Relaxed structures from a DFT study of SiBrN(CH3)2 adsorbed on Si-terminated hexagonal MoSi2(10-11)

They can include metastable forms and reference structures, such as a clean host or a free molecule. Learned potentials proposed many of the starting structures, and made any amorphous part.

A slab (BrC2H6Mo18NSi43), relaxed in rev-vdW-DF2 with the first 27 atoms held:
71
Lattice="10.3614 0 0 -1.1248 10.3002 0 0 0 22.5" pbc="T T F"
Si 4.466 0.665 6
Si 9.451 2.389 6.018
Si 7.545 4.098 6
Si 2.169 5.822 6.018
Si 0.262 7.532 6
Si 5.248 9.255 6.018
Si 1.502 1.751 6.596
Si 4.58 5.184 6.596
Si 7.659 8.617 6.596
Si 7.383 1.099 7.139
Mo 5.476 2.832 7.148
Si 0.1 4.532 7.139
Mo 8.555 6.265 7.148
Si 3.179 7.965 7.139
Mo 1.273 9.699 7.148
Mo 9.818 0.487 7.717
Mo 2.536 3.92 7.717
Mo 5.614 7.354 7.717
Si 3.408 1.566 8.296
Mo 8.417 3.292 8.287
Si 6.487 4.999 8.296
Mo 1.134 6.726 8.287
Si -0.796 8.433 8.296
Mo 4.213 10.159 8.287
Si 0.491 2.657 8.839
Si 3.57 6.09 8.839
Si 6.649 9.524 8.839
Si 1.397 0.366 9.362
Si 6.363 2.107 9.415
Si 4.47 3.809 9.366
Si 9.451 5.534 9.428
Si 7.53 7.237 9.351
Si 2.151 8.955 9.422
Si 8.764 1.467 10.072
Si 1.492 4.913 10.07
Si 4.558 8.344 10.078
Mo 2.345 2.56 10.472
Mo 5.42 5.99 10.483
Mo 8.51 9.403 10.533
Si 4.28 0.842 10.568
Si 7.36 4.262 10.568
Si 0.051 7.682 10.703
Mo 6.692 0.208 11.157
Mo 9.79 3.604 11.189
Mo 2.504 7.069 11.166
Mo 5.263 3.053 11.605
Mo 8.277 6.435 11.607
Mo 1.078 9.956 11.604
Si 0.329 1.297 11.773
Si 3.393 4.728 11.831
Si 6.442 8.149 11.834
Si 7.663 2.427 12.235
Si 3.463 9.283 12.216
Si 0.34 5.751 12.363
Si 8.628 0.096 12.816
Si 3.278 1.734 12.82
Si 1.552 3.422 12.797
Si 6.227 5.141 12.819
Si 4.589 6.916 12.84
Si -0.862 9.139 12.993
Si 8.849 7.057 13.891
N 0.091 6.146 14.319
H 1.416 7.805 14.393
H 9.377 4.329 14.609
C 1.175 6.913 14.985
C -0.209 4.924 15.114
H 2.072 6.279 15.062
H 0.704 4.316 15.214
Br 7.799 7.288 15.886
H 0.846 7.212 15.992
H -0.566 5.221 16.111

A slab (BrC2H6Mo18NSi43), relaxed in rev-vdW-DF2 with the first 27 atoms held:
71
Lattice="10.3614 0 0 -1.1248 10.3002 0 0 0 22.5" pbc="T T F"
Si 4.466 0.665 6
Si 9.451 2.389 6.018
Si 7.545 4.098 6
Si 2.169 5.822 6.018
Si 0.262 7.532 6
Si 5.248 9.255 6.018
Si 1.502 1.751 6.596
Si 4.58 5.184 6.596
Si 7.659 8.617 6.596
Si 7.383 1.099 7.139
Mo 5.476 2.832 7.148
Si 0.1 4.532 7.139
Mo 8.555 6.265 7.148
Si 3.179 7.965 7.139
Mo 1.273 9.699 7.148
Mo 9.818 0.487 7.717
Mo 2.536 3.92 7.717
Mo 5.614 7.354 7.717
Si 3.408 1.566 8.296
Mo 8.417 3.292 8.287
Si 6.487 4.999 8.296
Mo 1.134 6.726 8.287
Si -0.796 8.433 8.296
Mo 4.213 10.159 8.287
Si 0.491 2.657 8.839
Si 3.57 6.09 8.839
Si 6.649 9.524 8.839
Si 1.389 0.363 9.369
Si 6.37 2.103 9.428
Si 4.47 3.805 9.373
Si 9.442 5.525 9.421
Si 7.548 7.239 9.365
Si 2.158 8.961 9.438
Si 8.777 1.481 10.08
Si 1.493 4.91 10.086
Si 4.565 8.351 10.083
Mo 2.344 2.546 10.474
Mo 5.394 5.996 10.499
Mo 8.535 9.42 10.483
Si 4.285 0.848 10.56
Si 7.343 4.272 10.573
Si 0.049 7.641 10.579
Mo 6.737 0.196 11.177
Mo 9.777 3.627 11.181
Mo 2.477 7.088 11.269
Mo 5.253 3.054 11.614
Mo 8.325 6.475 11.581
Mo 1.091 9.905 11.627
Si 0.326 1.275 11.825
Si 3.374 4.713 11.835
Si 6.447 8.118 11.831
Si 7.645 2.45 12.238
Si 3.551 9.369 12.228
Si 0.333 5.705 12.388
Si 8.815 0.1 12.846
Si 3.236 1.723 12.83
Si 1.49 3.378 12.79
Si 6.309 5.164 12.826
Si 9.177 8.544 12.804
Si 4.581 6.914 12.883
Si 1.307 7.979 13.393
N 0.632 6.33 14.229
H 2.674 5.715 14.453
H 8.913 6.682 14.583
C 1.729 5.689 15.008
C -0.56 6.328 15.119
H 1.462 4.643 15.219
Br 2.164 8.918 15.322
H 9.613 5.296 15.458
H 1.86 6.235 15.953
H -0.364 6.971 15.99

A slab (BrC2H6Mo18NSi43), relaxed in rev-vdW-DF2 with the first 27 atoms held:
71
Lattice="10.3614 0 0 -1.1248 10.3002 0 0 0 22.5" pbc="T T F"
Si 4.466 0.665 6
Si 9.451 2.389 6.018
Si 7.545 4.098 6
Si 2.169 5.822 6.018
Si 0.262 7.532 6
Si 5.248 9.255 6.018
Si 1.502 1.751 6.596
Si 4.58 5.184 6.596
Si 7.659 8.617 6.596
Si 7.383 1.099 7.139
Mo 5.476 2.832 7.148
Si 0.1 4.532 7.139
Mo 8.555 6.265 7.148
Si 3.179 7.965 7.139
Mo 1.273 9.699 7.148
Mo 9.818 0.487 7.717
Mo 2.536 3.92 7.717
Mo 5.614 7.354 7.717
Si 3.408 1.566 8.296
Mo 8.417 3.292 8.287
Si 6.487 4.999 8.296
Mo 1.134 6.726 8.287
Si -0.796 8.433 8.296
Mo 4.213 10.159 8.287
Si 0.491 2.657 8.839
Si 3.57 6.09 8.839
Si 6.649 9.524 8.839
Si 1.391 0.383 9.378
Si 6.365 2.1 9.412
Si 4.477 3.798 9.366
Si 9.448 5.526 9.447
Si 7.534 7.221 9.374
Si 2.158 8.969 9.432
Si 8.76 1.476 10.029
Si 1.49 4.906 10.114
Si 4.578 8.33 10.073
Si 4.279 0.831 10.55
Mo 2.377 2.56 10.471
Mo 5.441 5.971 10.475
Mo 8.495 9.406 10.49
Si 7.366 4.244 10.565
Si 0.09 7.72 10.57
Mo 6.685 0.172 11.126
Mo 2.545 7.037 11.222
Mo 9.809 3.64 11.304
Mo 5.309 3.048 11.629
Mo 1.035 9.957 11.636
Si 3.467 4.714 11.703
Mo 8.369 6.45 11.663
Si 0.053 1.107 11.85
Si 6.486 8.136 11.868
Si 7.666 2.288 12.206
Si 3.457 9.316 12.22
Si 0.47 6.067 12.382
Si 1.356 2.818 12.813
Si 6.204 5.125 12.817
Si 9.323 8.634 12.786
Si 3.42 1.703 12.853
Si 4.647 6.924 12.851
Si 7.48 10.272 12.946
Si 9.055 4.688 13.448
N 0.13 5.7 14.297
H 1.888 4.473 14.389
H 8.967 7.102 14.843
C 1.26 5.092 15.042
C -0.428 6.737 15.21
H 0.277 7.577 15.306
Br 8.304 3.613 15.357
H 1.893 5.899 15.444
H 0.879 4.469 15.865
H -0.584 6.274 16.197

A slab (BrC2H6Mo18NSi43), relaxed in rev-vdW-DF2 with the first 27 atoms held:
71
Lattice="10.3614 0 0 -1.1248 10.3002 0 0 0 22.5" pbc="T T F"
Si 4.466 0.665 6
Si 9.451 2.389 6.018
Si 7.545 4.098 6
Si 2.169 5.822 6.018
Si 0.262 7.532 6
Si 5.248 9.255 6.018
Si 1.502 1.751 6.596
Si 4.58 5.184 6.596
Si 7.659 8.617 6.596
Si 7.383 1.099 7.139
Mo 5.476 2.832 7.148
Si 0.1 4.532 7.139
Mo 8.555 6.265 7.148
Si 3.179 7.965 7.139
Mo 1.273 9.699 7.148
Mo 9.818 0.487 7.717
Mo 2.536 3.92 7.717
Mo 5.614 7.354 7.717
Si 3.408 1.566 8.296
Mo 8.417 3.292 8.287
Si 6.487 4.999 8.296
Mo 1.134 6.726 8.287
Si -0.796 8.433 8.296
Mo 4.213 10.159 8.287
Si 0.491 2.657 8.839
Si 3.57 6.09 8.839
Si 6.649 9.524 8.839
Si 1.388 0.371 9.378
Si 6.369 2.084 9.429
Si 4.495 3.786 9.354
Si 9.435 5.539 9.436
Si 7.542 7.232 9.371
Si 2.158 8.987 9.413
Si 8.772 1.492 10.094
Si 1.437 4.904 10.056
Si 4.556 8.344 10.082
Mo 2.352 2.573 10.483
Mo 5.387 5.982 10.547
Mo 8.507 9.425 10.468
Si 4.292 0.812 10.61
Si 7.377 4.258 10.581
Si 0.059 7.694 10.59
Mo 2.469 7.071 11.055
Mo 6.726 0.169 11.2
Mo 9.816 3.621 11.238
Mo 5.282 3.026 11.62
Si 3.386 4.688 11.6
Mo 8.348 6.497 11.616
Mo 1.072 9.913 11.609
Si 0.299 1.227 11.823
Si 6.5 8.136 11.764
Si 7.679 2.409 12.261
Si 3.477 9.166 12.26
Si 0.376 5.919 12.364
Si 3.29 1.653 12.822
Si 1.532 3.328 12.802
Si 6.41 5.138 12.802
Si 9.368 8.622 12.796
Si 7.626 10.278 12.842
Si 4.289 6.823 12.95
Si 2.733 5.189 13.921
H 1.766 8.006 14.231
N 1.045 5.998 14.269
H 0.021 4.182 14.77
C 1.232 7.331 14.909
C 0.132 5.207 15.148
H 9.505 5.694 15.139
H 0.251 7.769 15.145
H 1.803 7.198 15.842
Br 3.389 4.495 15.992
H 0.534 5.177 16.17
